Relaxed structures from a DFT study of these cases:
- the reaction Sr* + F* + CH3OH(g) → Sr(OCH3)* + HF(g) at a top Sr atom (originally bonded to 7 F) on SrF2(111)
- the reaction Sr(OCH3)* + F* → Sr vacancy + SrF(OCH3)(g) at a top Sr atom (originally bonded to 7 F) on SrF2(111)
- the reaction Sr* + 2 F* → Sr vacancy + SrF2(g) at a top Sr atom (originally bonded to 7 F) on SrF2(111)
- the reaction Sr* + 2 F* + CH3OH(g) → Sr vacancy + SrF(OCH3)(g) + HF(g) at a top Sr atom (originally bonded to 7 F) on SrF2(111)
- the etch reaction SrF2(s) + CH3OH(g) → SrF(OCH3)(g) + HF(g) of bulk SrF2 (Fm-3m)
- the reaction Sr* + F* + Si(CH3)3(OCH3)(g) → Sr(OCH3)* + SiF(CH3)3(g) at a top Sr atom (originally bonded to 7 F) on SrF2(111)
- the reaction Sr* + 2 F* + Si(CH3)3(OCH3)(g) → Sr vacancy + SrF(OCH3)(g) + SiF(CH3)3(g) at a top Sr atom (originally bonded to 7 F) on SrF2(111)
- a top Sr atom (originally bonded to 7 F) carrying 1 OCH3 (the surface has 1 F fewer) on SrF2(111)

They can include metastable forms and reference structures, such as a clean host or a free molecule. Learned potentials proposed many of the starting structures, and made any amorphous part.

A slab (1 C, 53 F, 3 H, 1 O and 27 Sr atoms), relaxed in r2SCAN+rVV10 with the first 18 atoms held:
85
Lattice="12.2258 0 0 6.1129 10.5879 0 0 0 27.5" pbc="T T F"
F 2.039 3.528 6.001
F 6.114 3.528 6.001
F 10.19 3.528 6
F 4.077 7.057 6.001
F 8.152 7.057 6.001
F 12.227 7.057 6.001
F 6.114 10.587 6.001
F 10.19 10.587 6
F 14.265 10.586 6.001
Sr 4.076 2.352 6.808
Sr 8.152 2.352 6.808
Sr 12.227 2.352 6.808
Sr 6.114 5.881 6.809
Sr 10.189 5.881 6.808
Sr 14.265 5.881 6.808
Sr 8.152 9.41 6.808
Sr 12.227 9.41 6.808
Sr 16.302 9.41 6.809
F 2.039 1.175 7.653
F 6.114 1.175 7.651
F 10.19 1.175 7.651
F 4.077 4.705 7.653
F 8.151 4.704 7.651
F 12.227 4.704 7.653
F 6.114 8.234 7.653
F 10.189 8.234 7.653
F 14.265 8.234 7.653
F 4.076 2.351 9.285
F 8.152 2.352 9.284
F 12.227 2.351 9.285
F 6.114 5.882 9.285
F 10.189 5.882 9.284
F 14.264 5.881 9.286
F 8.152 9.41 9.287
F 12.227 9.41 9.285
F 16.303 9.41 9.285
Sr 2.04 1.176 10.13
Sr 6.115 1.176 10.127
Sr 10.19 1.175 10.128
Sr 4.076 4.705 10.131
Sr 8.151 4.704 10.127
Sr 12.227 4.705 10.13
Sr 6.114 8.234 10.13
Sr 10.189 8.234 10.13
Sr 14.264 8.234 10.13
F 0 0 10.976
F 4.078 -0.001 10.976
F 2.039 3.528 10.975
F 6.113 3.529 10.973
F 10.19 3.529 10.973
F 4.077 7.058 10.976
F 8.152 7.056 10.976
F 12.226 7.058 10.975
F 14.265 10.586 10.973
F 2.039 1.177 12.609
F 6.125 1.181 12.601
F 10.179 1.182 12.601
F 4.071 4.707 12.61
F 8.151 4.692 12.601
F 12.233 4.708 12.61
F 6.114 8.233 12.608
F 10.19 8.233 12.609
F 14.264 8.228 12.609
Sr 8.152 7.054 13.449
Sr 4.079 0.001 13.45
Sr 12.225 0.001 13.45
Sr 2.039 3.529 13.453
Sr 6.111 3.53 13.455
Sr 10.191 3.529 13.454
Sr 4.076 7.057 13.453
Sr 12.227 7.058 13.452
Sr 14.264 10.584 13.455
F 4.077 2.35 14.263
F 12.227 2.35 14.262
F 6.116 5.882 14.262
F 10.187 5.881 14.262
F 14.265 5.881 14.265
F 8.152 9.41 14.253
F 12.226 9.411 14.262
F 16.304 9.411 14.263
O 8.152 2.352 14.467
C 8.157 2.351 15.866
H 8.151 1.334 16.299
H 7.281 2.867 16.302
H 9.044 2.853 16.296

A slab (1 C, 53 F, 3 H, 1 O and 27 Sr atoms), relaxed in r2SCAN+rVV10 with the first 18 atoms held:
85
Lattice="12.2258 0 0 6.1129 10.5879 0 0 0 27.5" pbc="T T F"
F 2.039 3.528 6.001
F 6.114 3.528 6.001
F 10.19 3.528 6
F 4.077 7.057 6.001
F 8.152 7.057 6.001
F 12.227 7.057 6.001
F 6.114 10.587 6.001
F 10.19 10.587 6
F 14.265 10.586 6.001
Sr 4.076 2.352 6.808
Sr 8.152 2.352 6.808
Sr 12.227 2.352 6.808
Sr 6.114 5.881 6.809
Sr 10.189 5.881 6.808
Sr 14.265 5.881 6.808
Sr 8.152 9.41 6.808
Sr 12.227 9.41 6.808
Sr 16.302 9.41 6.809
F 2.039 1.175 7.652
F 6.114 1.175 7.651
F 10.189 1.175 7.651
F 4.077 4.704 7.653
F 8.152 4.704 7.651
F 12.227 4.705 7.652
F 6.115 8.234 7.653
F 10.189 8.234 7.652
F 14.265 8.234 7.653
F 4.076 2.351 9.285
F 8.152 2.352 9.284
F 12.228 2.351 9.284
F 6.114 5.882 9.285
F 10.189 5.882 9.284
F 14.265 5.881 9.285
F 8.152 9.41 9.287
F 12.226 9.41 9.284
F 16.303 9.409 9.285
Sr 2.039 1.176 10.13
Sr 6.115 1.176 10.128
Sr 10.189 1.175 10.128
Sr 4.076 4.705 10.131
Sr 8.151 4.704 10.127
Sr 12.227 4.705 10.129
Sr 6.114 8.234 10.131
Sr 10.19 8.234 10.13
Sr 14.265 8.234 10.131
F 0 -0.001 10.976
F 4.079 0.001 10.977
F 2.039 3.527 10.975
F 6.112 3.529 10.974
F 10.19 3.528 10.971
F 4.077 7.058 10.976
F 8.152 7.056 10.976
F 12.226 7.058 10.975
F 14.265 10.585 10.973
F 2.039 1.176 12.608
F 6.13 1.185 12.603
F 10.18 1.179 12.602
F 4.07 4.708 12.611
F 8.15 4.692 12.601
F 12.23 4.707 12.607
F 6.113 8.233 12.609
F 10.189 8.234 12.608
F 14.264 8.228 12.609
Sr 0 0 13.45
Sr 4.08 0.001 13.45
Sr 10.19 3.529 13.449
Sr 2.037 3.529 13.452
Sr 6.111 3.53 13.458
Sr 4.075 7.057 13.453
Sr 8.151 7.054 13.451
Sr 12.226 7.056 13.452
Sr 14.263 10.584 13.455
F 4.073 2.35 14.26
F 12.225 2.35 14.26
F 6.115 5.883 14.264
F 10.187 5.881 14.259
F 14.263 5.881 14.265
F 8.153 9.41 14.254
F 12.225 9.41 14.26
F 16.303 9.412 14.264
O 8.145 2.353 14.469
C 8.419 2.366 15.841
H 9.374 2.874 16.092
H 8.508 1.354 16.276
H 7.647 2.886 16.432

A molecule (1 C, 1 F, 3 H, 1 O and 1 Sr atoms), relaxed in r2SCAN+rVV10:
7
pbc="F F F"
Sr -0.427 -1.714 1.51
F -0.874 -1.31 3.547
O 0.009 -0.388 -0.121
C 0.266 0.626 -1.03
H 0.669 0.237 -1.978
H -0.642 1.196 -1.282
H 0.999 1.352 -0.647
